Relaxed crystal structures

Y5As4S (Immm), relaxed in r2SCAN:
{"group": "Immm", "cell": {"a": 4.084, "b": 5.764, "c": 20.393}, "sites": [["Y", "2a", 0, 0, 0], ["Y", "4i", 0, 0, 0.2002], ["Y", "4i", 0, 0, 0.3992], ["As", "4j", 0.5, 0, 0.0986], ["As", "4j", 0.5, 0, 0.3015], ["S", "2d", 0.5, 0, 0.5]]}

Th5As4Se (Immm), relaxed in r2SCAN:
{"group": "Immm", "cell": {"a": 4.239, "b": 5.998, "c": 21.228}, "sites": [["Th", "2a", 0, 0, 0], ["Th", "4i", 0, 0, 0.1995], ["Th", "4i", 0, 0, 0.3982], ["As", "4j", 0.5, 0, 0.0997], ["As", "4j", 0.5, 0, 0.2998], ["Se", "2d", 0.5, 0, 0.5]]}

La5Bi4Se (Immm), relaxed in r2SCAN:
{"group": "Immm", "cell": {"a": 4.636, "b": 6.57, "c": 23.15}, "sites": [["La", "2a", 0, 0, 0], ["La", "4i", 0, 0, 0.2012], ["La", "4i", 0, 0, 0.4049], ["Bi", "4j", 0.5, 0, 0.0992], ["Bi", "4j", 0.5, 0, 0.3036], ["Se", "2d", 0.5, 0, 0.5]]}

La5Bi4Se (Immm), relaxed in PBEsol:
{"group": "Immm", "cell": {"a": 4.56, "b": 6.475, "c": 22.813}, "sites": [["La", "2a", 0, 0, 0], ["La", "4i", 0, 0, 0.2016], ["La", "4i", 0, 0, 0.4062], ["Bi", "4j", 0.5, 0, 0.0997], ["Bi", "4j", 0.5, 0, 0.3042], ["Se", "2d", 0.5, 0, 0.5]]}

Th5Ge4Se (Immm), relaxed in r2SCAN:
{"group": "Immm", "cell": {"a": 4.307, "b": 6.055, "c": 21.492}, "sites": [["Th", "2a", 0, 0, 0], ["Th", "4i", 0, 0, 0.2003], ["Th", "4i", 0, 0, 0.3954], ["Ge", "4j", 0.5, 0, 0.098], ["Ge", "4j", 0.5, 0, 0.3002], ["Se", "2d", 0.5, 0, 0.5]]}

ThSe (P4/nmm), relaxed in r2SCAN:
{"group": "P4/nmm", "origin": 2, "cell": {"a": 4.184, "c": 6.012}, "sites": [["Th", "2c", 0.25, 0.25, 0.2199], ["Se", "2c", 0.25, 0.25, 0.7192]]}
